Relaxed point defects in Hf2Ga3Al (Cmmm)

Each is one defect in a periodic cell, named by the atoms that it adds and removes. Nearby atoms may have rearranged, and its site needn't be the most stable one. Unless it was free, the lattice is the bulk crystal's, which may come from another functional.

One Hf vacancy (Al9Ga27Hf17), relaxed in r2SCAN:
53
Lattice="-5.8741 6.3875 4.1292 5.8741 6.3875 4.1292 -9.7902 6.3875 -8.2585" pbc="T T T"
Al -7.826 6.406 -6.202
Ga -9.792 8.669 -6.219
Ga -5.879 6.394 -4.124
Hf -7.838 8.357 -4.141
Hf -9.797 10.825 -4.106
Hf -5.859 10.834 -4.111
Al -3.912 6.374 -2.052
Ga -9.788 8.615 -2.06
Ga -5.876 8.634 -2.061
Ga -1.956 8.614 -2.06
Ga -11.759 10.516 -2.068
Ga -7.838 10.539 -2.066
Ga -3.906 10.535 -2.063
Al -9.792 12.789 -2.063
Al -5.88 12.808 -2.076
Ga -11.745 15.034 -2.063
Ga -7.832 15.032 -2.063
Hf -1.953 1.981 -0.012
Hf -3.96 4.424 0.001
Ga -1.871 6.216 -0.013
Ga -5.877 6.405 0.031
Hf -7.831 8.348 0.014
Hf -3.917 8.348 0.016
Hf 0.001 8.264 -0.005
Hf -9.809 10.821 -0.016
Hf -5.87 10.833 -0.034
Hf -1.947 10.82 -0.011
Ga -7.827 12.772 0.007
Ga -3.918 12.786 -0.03
Hf -9.788 14.715 0.017
Hf -5.872 14.743 -0.002
Hf -7.843 17.222 0.01
Ga -1.916 4.182 2.019
Ga 1.914 4.18 2.02
Al 0 6.258 1.986
Ga 0 10.511 2.041
Al -3.892 6.386 2.063
Ga -1.961 8.644 2.055
Ga 1.96 8.641 2.056
Ga -5.874 8.685 2.083
Ga -7.796 10.57 2.097
Ga -3.959 10.575 2.099
Al -5.867 12.647 2.129
Al -1.979 12.778 2.069
Ga -5.872 6.421 4.125
Ga -1.95 6.387 4.121
Ga 1.946 6.388 4.122
Hf -0.004 8.332 4.103
Hf -3.915 8.371 4.116
Hf -1.92 10.818 4.123
Ga -4.005 12.605 4.118
Ga -0.002 10.532 6.21
Al -1.984 12.773 6.192
